Relaxed structures from a DFT study of the coherent interface of C54 TiSi2(001) with Al-terminated α-Al2O3(0001)

They can include metastable forms and reference structures, such as a clean host or a free molecule. Learned potentials proposed many of the starting structures, and made any amorphous part.

A slab (Al32O48Si36Ti18), relaxed in r2SCAN with the first 134 atoms held:
134
Lattice="9.5153 0 0 4.7153 8.2648 0 0 0 29.5998" pbc="T T F"
Si 6.182 4.931 6.089
Ti 3.734 6.104 6.156
Si 8.585 0.431 6.122
Si 3.785 0.825 6.106
Ti 6.25 2.152 6.146
Si 3.81 3.317 6.116
Si 6.192 7.441 6.077
Si 10.939 7.84 6.139
Ti 1.352 1.992 6.167
Si 8.557 3.704 6.16
Si 10.92 4.544 6.18
Ti 8.63 6.269 6.165
Si 1.425 0.594 8.228
Ti 8.561 2.061 8.174
Si 3.785 4.724 8.246
Ti 10.93 6.194 8.164
Si 8.557 7.663 8.233
Si 6.158 0.733 8.273
Si 10.968 3.398 8.344
Si 6.23 3.512 8.272
Si 8.537 4.842 8.319
Ti 6.169 6.183 8.316
Si 13.298 7.531 8.259
Ti 3.796 2.071 8.364
Si 9.796 1.347 10.305
Si 9.726 6.931 10.316
Ti 2.638 0.009 10.394
Ti 7.397 0.034 10.367
Si 7.357 2.731 10.418
Ti 5.008 4.115 10.433
Si 12.121 5.413 10.355
Si 4.914 6.848 10.404
Si 5.058 1.418 10.486
Ti 9.735 4.116 10.467
Si 7.393 5.538 10.482
Si 2.587 2.699 10.6
Si 11.888 6.782 12.288
Si 9.625 2.425 12.442
Si 9.634 5.785 12.445
Si 5.23 5.569 12.502
Si 7.433 6.937 12.532
Ti 4.823 8.17 12.529
Si 5.312 2.68 12.599
Ti 4.984 0.053 12.674
Si 2.316 1.188 12.655
Si 7.367 1.375 12.65
Ti 7.432 4.146 12.695
Ti 2.561 4.154 12.785
Si 9.684 4.111 13.969
Si 3.666 6.361 14.168
Si 3.751 1.962 14.272
Si 11.541 8.068 14.426
Ti 6.237 6.683 14.626
Ti 4.87 4.197 14.681
Al 9.293 8.095 15.517
Al 7.279 4.012 15.609
Al 11.727 4.173 15.715
Al 9.348 0.082 15.752
O 3.776 1.399 16.039
O 6.322 0.033 16.159
O 6.185 5.44 16.238
O 6.136 2.797 16.312
O 8.474 6.797 16.341
O 6.255 8.118 16.306
O 8.614 1.518 16.376
O 10.971 2.731 16.408
O 3.898 4.126 16.461
O 8.766 4.1 16.463
O 11.043 5.626 16.456
O 13.324 6.95 16.584
Al 2.272 1.359 17.178
Al 7.031 1.443 17.211
Al 9.445 5.533 17.265
Al 4.664 5.557 17.338
Al 9.464 2.768 17.541
Al 4.712 2.837 17.61
Al 7.077 6.899 17.613
Al 11.818 6.851 17.634
O 3.072 0.129 18.444
O 5.562 1.39 18.42
O 7.759 0.126 18.525
O 0.849 1.36 18.493
O 3.076 2.637 18.491
O 7.784 2.665 18.522
O 5.425 4.262 18.547
O 7.956 5.537 18.532
O 5.458 6.778 18.549
O 10.159 6.827 18.509
O 10.171 4.247 18.572
O 3.222 5.518 18.6
Al 4.703 0.025 19.356
Al 9.447 0.006 19.357
Al 7.078 4.143 19.382
Al 11.819 4.118 19.378
Al 2.318 1.385 19.8
Al 7.094 1.397 19.817
Al 9.448 5.518 19.839
Al 4.685 5.513 19.882
O 1.438 0.016 20.695
O 6.181 0.033 20.691
O 3.956 1.288 20.68
O 8.722 1.294 20.697
O 6.331 2.849 20.702
O 11.104 2.848 20.696
O 3.791 4.135 20.727
O 8.542 4.152 20.719
O 6.318 5.419 20.734
O 11.073 5.431 20.731
O 8.692 6.993 20.691
O 13.456 6.998 20.705
Al 4.695 2.759 21.713
Al 9.455 2.762 21.705
Al 7.056 6.896 21.711
Al 11.811 6.898 21.711
Al 4.71 0.008 21.961
Al 9.472 0.009 21.969
Al 7.071 4.142 21.991
Al 11.834 4.142 21.987
O 5.397 1.423 22.842
O 10.158 1.425 22.843
O 7.949 2.822 22.848
O 5.549 6.961 22.85
O 10.306 6.964 22.841
O 7.855 8.173 22.84
O 12.61 8.175 22.841
O 3.191 2.82 22.853
O 5.498 4.036 22.867
O 10.257 4.034 22.853
O 7.767 5.562 22.86
O 12.527 5.562 22.86
Al 2.324 1.379 22.983
Al 7.079 1.382 22.982
Al 4.693 5.514 23.023
Al 9.451 5.514 22.986

A slab (Al32O48Si32Ti16), relaxed in r2SCAN with the first 128 atoms held:
128
Lattice="9.5153 0 0 4.7153 8.2648 0 0 0 29.5998" pbc="T T F"
Si 7.021 2.906 7.295
Ti 4.706 4.427 7.304
Si 4.722 1.617 7.228
Si 9.418 1.989 7.25
Si 2.177 3.295 7.237
Si 11.844 5.753 7.236
Si 9.293 7.43 7.233
Ti 7.106 0.309 7.287
Ti 2.192 0.476 7.282
Ti 9.312 4.626 7.304
Si 6.996 6.143 7.292
Si 4.598 7.059 7.26
Ti 9.408 0.393 9.366
Si 7.05 1.746 9.436
Si 2.314 1.836 9.367
Si 4.612 3.077 9.423
Si 9.347 3.171 9.382
Ti 7.008 4.528 9.357
Si 4.666 5.883 9.389
Si 9.404 5.974 9.428
Si 11.703 7.214 9.373
Si 6.963 7.305 9.434
Ti 4.649 0.394 9.481
Ti 11.761 4.524 9.488
Ti 10.589 2.476 11.472
Si 8.177 3.784 11.526
Si 5.831 5.252 11.541
Ti 12.945 6.577 11.486
Si 3.427 1.142 11.575
Si 8.224 1.06 11.574
Ti 5.827 2.448 11.617
Si 3.476 3.839 11.614
Si 10.551 5.213 11.625
Ti 8.189 6.622 11.616
Si 10.583 7.897 11.567
Si 5.794 7.997 11.576
Si 6.006 0.89 13.578
Si 1.065 1.134 13.593
Si 10.601 3.753 13.632
Si 5.73 4.034 13.606
Si 8.384 5.024 13.552
Si 3.434 5.26 13.61
Si 12.97 7.932 13.614
Si 8.072 8.166 13.619
Ti 3.404 2.514 13.923
Ti 8.225 2.451 13.873
Ti 10.596 6.584 13.903
Ti 5.766 6.655 13.902
Al 9.557 0.14 15.847
Al 4.811 0.121 15.859
Al 7.163 4.252 15.852
Al 11.918 4.273 15.851
O 5.7 6.909 16.027
O 8.067 2.741 16.078
O 3.334 2.771 16.055
O 10.423 6.871 16.092
O 5.703 1.491 16.421
O 8.059 5.621 16.416
O 3.21 0.13 16.5
O 7.96 0.126 16.494
O 0.948 1.477 16.471
O 5.564 4.263 16.5
O 10.319 4.262 16.495
O 3.308 5.61 16.481
Al 4.802 2.813 17.227
Al 9.561 2.818 17.232
Al 7.158 6.946 17.219
Al 11.921 6.949 17.241
Al 2.386 1.38 17.611
Al 7.154 1.396 17.583
Al 4.741 5.506 17.622
Al 9.512 5.53 17.58
O 4.026 1.555 18.511
O 8.781 1.559 18.519
O 6.267 2.789 18.526
O 11.027 2.793 18.537
O 4.007 4.045 18.518
O 8.763 4.059 18.498
O 6.382 5.688 18.507
O 11.139 5.691 18.524
O 8.624 6.921 18.524
O 13.386 6.925 18.541
O 6.364 8.179 18.51
O 11.122 8.191 18.502
Al 4.773 0.048 19.376
Al 9.529 0.054 19.382
Al 7.132 4.181 19.375
Al 11.885 4.185 19.384
Al 4.754 2.795 19.826
Al 9.512 2.798 19.825
Al 7.112 6.929 19.822
Al 11.87 6.93 19.829
O 3.291 0.042 20.694
O 8.047 0.042 20.7
O 5.5 1.329 20.696
O 10.257 1.33 20.699
O 3.129 2.897 20.725
O 7.886 2.9 20.718
O 5.649 4.175 20.695
O 10.405 4.174 20.7
O 7.857 5.462 20.694
O 12.615 5.462 20.702
O 5.488 7.03 20.723
O 10.243 7.032 20.719
Al 2.384 1.427 21.71
Al 7.142 1.427 21.708
Al 4.742 5.56 21.711
Al 9.499 5.56 21.707
Al 4.769 0.047 21.977
Al 9.527 0.047 21.982
Al 7.126 4.18 21.976
Al 11.884 4.179 21.983
O 3.889 1.36 22.848
O 8.646 1.362 22.848
O 6.43 2.762 22.845
O 6.247 5.492 22.847
O 11.003 5.494 22.849
O 4.03 6.895 22.85
O 8.787 6.895 22.844
O 1.585 0.154 22.854
O 6.341 0.153 22.852
O 1.672 2.762 22.85
O 3.943 4.285 22.856
O 8.699 4.286 22.851
Al 4.748 2.806 22.99
Al 9.505 2.808 22.99
Al 7.105 6.939 22.987
Al 11.863 6.94 22.992

A slab (Al32O48Si32Ti16), relaxed in r2SCAN with the first 128 atoms held:
128
Lattice="9.5153 0 0 4.7153 8.2648 0 0 0 29.5998" pbc="T T F"
Si 7.019 2.926 7.256
Ti 4.727 4.442 7.282
Si 4.749 1.621 7.232
Si 2.199 3.298 7.229
Si 11.858 5.749 7.224
Si 7.038 6.123 7.245
Si 9.313 7.429 7.231
Ti 7.127 0.294 7.3
Ti 2.218 0.495 7.299
Si 9.416 2.01 7.288
Ti 9.328 4.608 7.277
Si 4.641 7.04 7.29
Ti 9.427 0.396 9.353
Si 2.309 1.842 9.424
Si 7.085 1.751 9.385
Si 4.608 3.082 9.369
Si 9.383 3.173 9.43
Ti 7.028 4.526 9.361
Si 4.669 5.88 9.431
Si 9.449 5.969 9.361
Si 11.747 7.21 9.419
Si 6.966 7.304 9.376
Ti 4.665 0.392 9.484
Ti 11.784 4.527 9.477
Si 8.25 1.12 11.536
Ti 5.849 2.444 11.483
Ti 8.208 6.608 11.465
Si 5.797 7.915 11.522
Si 3.454 1.08 11.621
Ti 10.608 2.489 11.612
Si 3.488 3.764 11.563
Si 8.212 3.865 11.573
Si 5.842 5.194 11.569
Si 10.56 5.275 11.57
Ti 12.962 6.58 11.613
Si 10.611 7.97 11.61
Si 1.286 0.892 13.549
Si 5.849 1.124 13.606
Si 5.871 3.805 13.609
Si 10.484 4.033 13.613
Si 3.618 5.022 13.575
Si 8.195 5.27 13.589
Si 8.216 7.882 13.627
Si 12.861 8.168 13.601
Ti 3.497 2.452 13.899
Ti 8.18 2.525 13.902
Ti 5.839 6.585 13.871
Ti 10.534 6.646 13.921
Al 4.81 0.142 15.847
Al 9.569 0.122 15.85
Al 7.162 4.274 15.844
Al 11.934 4.255 15.856
O 8.108 2.779 16.021
O 3.315 2.741 16.089
O 5.674 6.877 16.073
O 10.455 6.905 16.055
O 0.95 1.491 16.412
O 3.31 5.626 16.419
O 3.211 0.132 16.492
O 7.97 0.133 16.498
O 5.714 1.48 16.477
O 5.566 4.261 16.492
O 10.333 4.265 16.496
O 8.068 5.611 16.468
Al 4.811 2.819 17.239
Al 9.565 2.816 17.216
Al 11.924 6.948 17.225
Al 7.167 6.953 17.229
Al 2.402 1.4 17.577
Al 7.146 1.375 17.62
Al 4.76 5.53 17.581
Al 9.508 5.516 17.606
O 4.03 1.562 18.521
O 8.788 1.559 18.505
O 6.276 2.795 18.538
O 11.03 2.791 18.521
O 8.77 4.049 18.506
O 4.012 4.061 18.499
O 6.387 5.694 18.517
O 11.147 5.69 18.508
O 8.632 6.928 18.535
O 13.389 6.923 18.524
O 6.368 8.194 18.495
O 11.128 8.18 18.516
Al 4.774 0.055 19.381
Al 9.538 0.051 19.372
Al 7.135 4.189 19.379
Al 11.894 4.183 19.373
Al 4.759 2.8 19.827
Al 9.517 2.799 19.819
Al 7.117 6.933 19.822
Al 11.874 6.93 19.824
O 3.294 0.044 20.698
O 8.054 0.045 20.693
O 5.505 1.332 20.699
O 10.262 1.332 20.691
O 3.133 2.902 20.717
O 7.893 2.9 20.72
O 5.653 4.177 20.698
O 10.411 4.177 20.692
O 7.862 5.465 20.696
O 12.62 5.464 20.694
O 5.491 7.035 20.716
O 10.249 7.032 20.722
Al 2.389 1.43 21.705
Al 7.147 1.43 21.708
Al 4.747 5.562 21.705
Al 9.505 5.562 21.707
Al 4.774 0.049 21.981
Al 9.531 0.05 21.974
Al 7.131 4.182 21.979
Al 11.889 4.182 21.975
O 1.588 0.156 22.849
O 3.893 1.364 22.846
O 8.651 1.362 22.845
O 1.677 2.765 22.842
O 6.435 2.765 22.847
O 3.946 4.288 22.85
O 6.251 5.497 22.845
O 11.009 5.494 22.845
O 4.035 6.897 22.842
O 8.792 6.897 22.847
O 6.348 0.155 22.853
O 8.705 4.288 22.851
Al 4.753 2.81 22.989
Al 9.51 2.81 22.985
Al 7.11 6.943 22.987
Al 11.868 6.941 22.988

A slab (Al32O48Si38Ti19), relaxed in r2SCAN with the first 137 atoms held:
137
Lattice="9.5153 0 0 4.7153 8.2648 0 0 0 29.563" pbc="T T F"
Si 4.751 1.379 5.329
Ti 2.472 2.906 5.353
Si 2.478 0.075 5.316
Si 7.137 0.449 5.347
Si 9.449 1.762 5.305
Ti 7.051 3.063 5.349
Si 9.59 4.206 5.307
Si 4.771 4.589 5.331
Si 11.906 5.524 5.342
Si 7.043 5.891 5.318
Ti 9.578 7.016 5.363
Ti 4.661 7.214 5.371
Si 2.339 1.532 7.444
Ti 4.762 2.984 7.432
Si 7.186 4.434 7.446
Ti 11.878 7.116 7.429
Si 4.843 0.209 7.465
Si 9.537 0.328 7.492
Si 7.15 1.596 7.495
Si 11.886 4.375 7.49
Si 9.497 5.642 7.491
Si 4.687 5.755 7.472
Ti 9.519 2.985 7.568
Ti 7.119 7.118 7.581
Ti 3.593 0.893 9.567
Si 6.004 2.218 9.568
Si 3.514 3.755 9.57
Ti 5.941 5.085 9.58
Si 8.425 6.329 9.633
Si 13.138 6.506 9.65
Si 10.612 7.725 9.644
Si 5.811 7.907 9.633
Ti 8.344 0.959 9.733
Si 1.358 2.312 9.665
Si 8.158 3.658 9.664
Ti 10.692 5.014 9.728
Si 9.502 2.981 11.52
Si 3.681 2.394 11.558
Si 5.908 3.598 11.571
Si 6.057 6.566 11.615
Si 8.267 7.71 11.611
Si 11.857 7.102 11.662
Ti 5.824 0.964 11.882
Ti 3.693 4.991 11.879
Ti 1.352 0.891 11.958
Ti 8.175 5.09 11.979
Si 8.361 0.948 12.492
Si 10.685 5.007 12.486
Si 7.128 2.773 13.347
Si 2.335 3.114 13.331
Si 9.697 7 13.286
Si 4.563 7.182 13.275
Si 3.557 0.923 13.515
Si 5.842 5.032 13.518
Ti 9.481 2.878 14.315
Ti 7.109 7.066 14.444
Ti 4.742 2.923 14.514
Al 4.793 0.028 15.547
Al 7.092 4.206 15.531
Al 11.859 4.201 15.594
Al 14.178 8.228 15.556
O 8.737 1.525 16.006
O 10.956 2.765 16.149
O 8.785 4.102 16.058
O 6.371 8.241 16.101
O 6.401 0.016 16.185
O 4.02 1.549 16.206
O 6.195 2.807 16.19
O 4.024 4.109 16.152
O 11.066 5.623 16.166
O 6.37 5.688 16.221
O 8.545 6.918 16.166
O 13.37 6.885 16.262
Al 2.369 1.42 17.008
Al 7.127 1.422 16.995
Al 9.482 5.55 17.002
Al 4.73 5.561 17.065
Al 11.845 6.933 17.298
Al 9.509 2.793 17.386
Al 4.748 2.79 17.474
Al 7.107 6.923 17.455
O 3.106 0.154 18.305
O 7.873 0.167 18.291
O 0.894 1.401 18.276
O 5.665 1.431 18.346
O 3.08 2.699 18.314
O 7.864 2.699 18.26
O 5.468 4.28 18.329
O 10.209 4.263 18.304
O 3.26 5.537 18.323
O 8.026 5.531 18.307
O 10.203 6.821 18.296
O 5.476 6.827 18.355
Al 4.764 0.031 19.166
Al 9.499 0.037 19.165
Al 7.12 4.163 19.176
Al 11.858 4.183 19.17
Al 2.369 1.42 19.619
Al 7.129 1.406 19.606
Al 4.721 5.553 19.636
Al 9.489 5.552 19.607
O 6.236 0.039 20.498
O 1.477 0.053 20.501
O 4.002 1.322 20.499
O 8.762 1.325 20.489
O 6.395 2.883 20.49
O 11.137 2.883 20.492
O 3.836 4.175 20.51
O 8.593 4.177 20.493
O 11.116 5.45 20.498
O 6.364 5.452 20.508
O 8.739 7.017 20.488
O 13.494 7.022 20.501
Al 4.743 2.79 21.503
Al 9.499 2.792 21.499
Al 7.099 6.923 21.503
Al 11.856 6.924 21.502
Al 4.758 0.036 21.767
Al 9.515 0.037 21.77
Al 7.117 4.17 21.773
Al 11.874 4.166 21.773
O 5.45 1.455 22.638
O 10.204 1.455 22.642
O 3.236 2.851 22.643
O 7.996 2.855 22.64
O 5.543 4.065 22.645
O 10.299 4.066 22.642
O 7.809 5.588 22.644
O 12.563 5.587 22.644
O 5.594 6.986 22.641
O 10.351 6.987 22.638
O 7.9 8.198 22.642
O 12.656 8.202 22.642
Al 2.371 1.407 22.779
Al 7.132 1.412 22.781
Al 4.731 5.541 22.786
Al 9.491 5.542 22.784

A slab (Al32O48Si28Ti14), relaxed in r2SCAN with the first 122 atoms held:
122
Lattice="9.5153 0 0 4.7153 8.2648 0 0 0 29.5998" pbc="T T F"
Si 6.785 2.538 7.269
Ti 4.448 4.065 7.251
Si 4.499 1.219 7.233
Si 9.257 1.219 7.233
Ti 6.818 8.202 7.219
Ti 11.576 8.202 7.219
Si 2.027 2.538 7.269
Ti 9.205 4.065 7.251
Si 6.845 5.599 7.261
Si 11.602 5.599 7.261
Si 4.438 6.876 7.261
Si 9.196 6.876 7.261
Si 4.463 2.597 9.325
Si 9.221 2.597 9.325
Ti 6.822 4.073 9.323
Ti 11.58 4.073 9.323
Si 4.439 5.485 9.34
Si 9.197 5.485 9.34
Si 2.164 1.331 9.423
Si 6.922 1.331 9.423
Si 6.765 6.829 9.401
Si 11.523 6.829 9.401
Ti 9.174 8.188 9.49
Ti 13.931 8.188 9.49
Si 3.453 3.427 11.422
Si 8.21 3.427 11.422
Si 5.566 4.82 11.513
Si 10.324 4.82 11.513
Ti 5.723 2.102 11.58
Ti 10.481 2.102 11.58
Ti 7.985 6.113 11.551
Ti 12.743 6.113 11.551
Si 5.618 7.347 11.633
Si 10.375 7.347 11.633
Si 3.214 0.651 11.673
Si 7.972 0.651 11.673
Si 6.846 3.88 13.219
Si 11.604 3.88 13.219
Si 4.89 0.464 13.375
Si 9.648 0.464 13.375
Ti 2.462 1.369 14.442
Ti 7.22 1.369 14.442
Al 2.408 4.185 15.628
Al 7.165 4.185 15.628
Al 4.784 8.204 15.705
Al 9.542 8.204 15.705
O 3.111 0.082 16.105
O 7.869 0.082 16.105
O 0.99 1.405 16.139
O 5.748 1.405 16.139
O 3.203 2.618 16.054
O 7.96 2.618 16.054
O 5.532 4.159 16.207
O 10.29 4.159 16.207
O 3.278 5.555 16.194
O 8.036 5.555 16.194
O 5.576 6.787 16.221
O 10.333 6.787 16.221
Al 4.812 2.754 17.012
Al 9.57 2.754 17.012
Al 7.153 6.859 17.051
Al 11.911 6.859 17.051
Al 4.786 5.489 17.307
Al 9.544 5.489 17.307
Al 2.422 1.366 17.447
Al 7.18 1.366 17.447
O 4.086 1.455 18.27
O 8.844 1.455 18.27
O 6.278 2.733 18.323
O 11.035 2.733 18.323
O 4.045 3.994 18.29
O 8.802 3.994 18.29
O 6.417 5.606 18.344
O 11.175 5.606 18.344
O 8.62 6.897 18.303
O 13.378 6.897 18.303
O 6.423 8.167 18.33
O 11.18 8.167 18.33
Al 2.415 4.134 19.168
Al 7.172 4.134 19.168
Al 4.773 8.243 19.185
Al 9.531 8.243 19.185
Al 4.799 2.749 19.617
Al 9.556 2.749 19.617
Al 7.154 6.867 19.624
Al 11.912 6.867 19.624
O 0.776 1.277 20.496
O 5.534 1.277 20.496
O 3.167 2.833 20.497
O 7.925 2.833 20.497
O 5.691 4.112 20.503
O 10.448 4.112 20.503
O 3.149 5.405 20.5
O 7.906 5.405 20.5
O 5.52 6.975 20.51
O 10.278 6.975 20.51
O 8.048 8.248 20.502
O 12.806 8.248 20.502
Al 2.426 1.368 21.504
Al 7.183 1.368 21.504
Al 4.784 5.5 21.505
Al 9.542 5.5 21.505
Al 2.411 4.122 21.771
Al 7.169 4.122 21.771
Al 4.766 8.256 21.78
Al 9.523 8.256 21.78
O 1.627 0.093 22.647
O 6.384 0.093 22.647
O 3.93 1.306 22.647
O 8.687 1.306 22.647
O 1.721 2.703 22.642
O 6.478 2.703 22.642
O 3.984 4.224 22.646
O 8.742 4.224 22.646
O 6.289 5.436 22.642
O 11.047 5.436 22.642
O 4.075 6.836 22.65
O 8.833 6.836 22.65
Al 4.796 2.749 22.782
Al 9.553 2.749 22.782
Al 7.151 6.881 22.79
Al 11.908 6.881 22.79

A slab (Al32O48Si30Ti15), relaxed in r2SCAN with the first 125 atoms held:
125
Lattice="9.5153 0 0 4.7153 8.2648 0 0 0 29.5998" pbc="T T F"
Si 7.005 2.193 7
Ti 4.677 3.695 7.015
Si 4.745 0.902 7.013
Si 9.398 1.294 7.045
Si 2.145 2.583 6.982
Ti 9.284 3.892 7.035
Si 11.81 5.042 6.955
Si 7.009 5.429 6.961
Si 4.625 6.328 6.987
Si 9.349 6.709 7.005
Ti 11.854 7.853 7.026
Ti 6.953 8.063 7.033
Ti 7.018 3.801 9.048
Si 4.664 5.164 9.119
Si 11.732 6.496 9.138
Si 6.982 6.555 9.101
Ti 4.59 7.932 9.087
Si 2.261 1.142 9.157
Si 7.018 1.06 9.153
Si 4.61 2.393 9.185
Si 9.362 2.459 9.199
Ti 2.239 3.827 9.216
Si 9.428 5.246 9.153
Ti 9.354 7.947 9.267
Si 5.964 4.715 11.156
Si 8.103 0.37 11.313
Si 8.112 2.915 11.316
Si 3.366 3.059 11.287
Si 10.626 4.717 11.338
Ti 8.254 5.983 11.336
Si 5.904 7.22 11.255
Si 3.25 0.37 11.388
Ti 1.004 1.684 11.365
Ti 5.716 1.661 11.392
Ti 3.545 5.943 11.352
Si 10.707 7.24 11.352
Si 5.219 3.625 13.094
Si 4.602 7.83 13.098
Si 10.122 3.328 13.23
Si 7.626 4.323 13.189
Si 9.297 7.853 13.173
Si 2.741 4.525 13.267
Ti 3.282 1.945 13.516
Ti 9.434 5.477 14.547
Ti 4.621 5.571 14.596
Al 4.793 0.015 15.606
Al 9.522 0.049 15.57
Al 7.163 4.038 15.592
Al 2.385 4.077 15.626
O 3.217 2.61 16.058
O 5.478 4.235 16.12
O 8.046 5.514 16.138
O 10.28 6.744 16.131
O 5.503 6.77 16.125
O 3.142 0.013 16.186
O 7.903 0.013 16.201
O 0.891 1.416 16.162
O 5.649 1.405 16.181
O 7.949 2.653 16.22
O 10.23 4.228 16.165
O 3.292 5.509 16.204
Al 4.78 2.728 17.018
Al 9.529 2.724 17.045
Al 7.132 6.877 17.02
Al 11.893 6.891 17.045
Al 2.396 1.337 17.296
Al 7.161 1.355 17.299
Al 4.764 5.503 17.486
Al 9.524 5.498 17.479
O 4.024 1.476 18.308
O 8.799 1.471 18.338
O 6.231 2.756 18.298
O 11.016 2.753 18.274
O 4.027 4.012 18.299
O 8.802 4.027 18.339
O 6.419 5.59 18.3
O 11.174 5.596 18.317
O 8.602 6.864 18.326
O 13.363 6.864 18.347
O 6.381 8.13 18.297
O 11.139 8.136 18.305
Al 0.033 0.001 19.17
Al 4.785 0.005 19.161
Al 2.388 4.103 19.184
Al 7.147 4.101 19.181
Al 4.771 2.73 19.61
Al 9.525 2.73 19.623
Al 7.13 6.876 19.624
Al 11.887 6.876 19.634
O 0.765 1.272 20.498
O 5.516 1.27 20.491
O 3.139 2.837 20.5
O 7.892 2.837 20.507
O 5.66 4.11 20.496
O 10.425 4.104 20.501
O 3.115 5.401 20.503
O 7.869 5.405 20.503
O 5.499 6.965 20.505
O 10.253 6.964 20.505
O 8.023 8.245 20.498
O 12.78 8.243 20.512
Al 2.401 1.364 21.502
Al 7.157 1.364 21.505
Al 4.757 5.496 21.509
Al 9.514 5.496 21.507
Al 2.385 4.119 21.779
Al 7.141 4.119 21.777
Al 9.499 8.249 21.769
Al 4.742 8.25 21.776
O 1.601 0.088 22.646
O 6.356 0.089 22.645
O 3.905 1.3 22.638
O 8.664 1.302 22.645
O 1.695 2.7 22.647
O 6.45 2.7 22.645
O 3.959 4.219 22.649
O 8.717 4.22 22.647
O 6.261 5.431 22.648
O 11.02 5.434 22.646
O 4.05 6.832 22.649
O 8.807 6.833 22.645
Al 4.768 2.743 22.787
Al 9.528 2.745 22.791
Al 7.125 6.876 22.785
Al 11.883 6.879 22.787

A slab (Al32O48Si32Ti16), relaxed in r2SCAN with the first 128 atoms held:
128
Lattice="9.5153 0 0 4.7153 8.2648 0 0 0 29.5998" pbc="T T F"
Si 6.977 3.023 7.094
Ti 4.622 4.472 7.09
Ti 2.265 0.34 7.09
Ti 7.022 0.34 7.09
Si 4.667 1.785 7.091
Si 9.425 1.785 7.091
Si 2.219 3.023 7.094
Ti 9.38 4.472 7.09
Si 7.025 5.918 7.091
Si 11.782 5.918 7.091
Si 4.577 7.155 7.094
Si 9.335 7.155 7.094
Ti 4.639 0.34 9.221
Ti 9.397 0.34 9.221
Si 2.284 1.737 9.211
Si 7.041 1.737 9.211
Si 4.597 3.077 9.208
Si 9.354 3.077 9.208
Ti 6.997 4.473 9.221
Ti 11.754 4.473 9.221
Si 4.641 5.87 9.211
Si 9.399 5.87 9.211
Si 6.954 7.209 9.208
Si 11.712 7.209 9.208
Si 3.442 1.049 11.384
Si 8.2 1.049 11.384
Ti 5.821 2.417 11.35
Ti 10.579 2.417 11.35
Si 3.441 3.768 11.372
Si 8.199 3.768 11.372
Si 5.8 5.181 11.384
Si 10.558 5.181 11.384
Ti 8.179 6.55 11.35
Ti 12.937 6.55 11.35
Si 5.799 7.9 11.372
Si 10.556 7.9 11.372
Si 1.162 0.951 13.382
Si 5.92 0.951 13.382
Si 5.797 3.867 13.42
Si 10.554 3.867 13.42
Si 3.52 5.083 13.382
Si 8.277 5.083 13.382
Si 8.154 7.999 13.42
Si 12.912 7.999 13.42
Ti 3.425 2.442 13.692
Ti 8.182 2.442 13.692
Ti 5.782 6.574 13.692
Ti 10.54 6.574 13.692
Al 4.757 0.061 15.662
Al 9.514 0.061 15.662
Al 7.114 4.194 15.662
Al 11.872 4.194 15.662
O 3.279 2.692 15.867
O 8.037 2.692 15.867
O 5.637 6.825 15.867
O 10.395 6.825 15.867
O 0.898 1.423 16.244
O 5.656 1.423 16.244
O 3.256 5.555 16.244
O 8.013 5.555 16.244
O 3.159 0.066 16.308
O 7.916 0.066 16.308
O 5.516 4.198 16.308
O 10.274 4.198 16.308
Al 4.754 2.752 17.035
Al 9.512 2.752 17.035
Al 7.112 6.884 17.035
Al 11.87 6.884 17.035
Al 2.343 1.324 17.4
Al 7.1 1.324 17.4
Al 4.7 5.456 17.4
Al 9.458 5.456 17.4
O 3.977 1.494 18.32
O 8.734 1.494 18.32
O 6.219 2.726 18.336
O 10.977 2.726 18.336
O 3.956 3.99 18.31
O 8.713 3.99 18.31
O 6.334 5.627 18.32
O 11.092 5.627 18.32
O 8.577 6.858 18.336
O 13.335 6.858 18.336
O 6.313 8.122 18.31
O 11.071 8.122 18.31
Al 7.08 4.12 19.183
Al 11.838 4.12 19.183
Al 9.438 8.252 19.183
Al 14.196 8.252 19.183
Al 4.704 2.733 19.63
Al 9.462 2.733 19.63
Al 7.062 6.866 19.63
Al 11.82 6.866 19.63
O 5.45 1.266 20.502
O 10.207 1.266 20.502
O 3.079 2.835 20.525
O 7.836 2.835 20.525
O 5.598 4.111 20.501
O 10.356 4.111 20.501
O 7.807 5.398 20.502
O 12.565 5.398 20.502
O 5.436 6.967 20.525
O 10.194 6.967 20.525
O 7.956 8.243 20.501
O 12.713 8.243 20.501
Al 2.334 1.364 21.513
Al 7.092 1.364 21.513
Al 4.692 5.496 21.513
Al 9.45 5.496 21.513
Al 7.077 4.116 21.783
Al 11.834 4.116 21.783
Al 9.434 8.248 21.783
Al 14.192 8.248 21.783
O 1.534 0.09 22.657
O 6.292 0.09 22.657
O 3.838 1.297 22.652
O 8.596 1.297 22.652
O 1.622 2.699 22.651
O 6.38 2.699 22.651
O 3.892 4.222 22.657
O 8.65 4.222 22.657
O 6.196 5.43 22.652
O 10.954 5.43 22.652
O 3.98 6.831 22.651
O 8.737 6.831 22.651
Al 4.698 2.744 22.794
Al 9.455 2.744 22.794
Al 7.055 6.876 22.794
Al 11.813 6.876 22.794
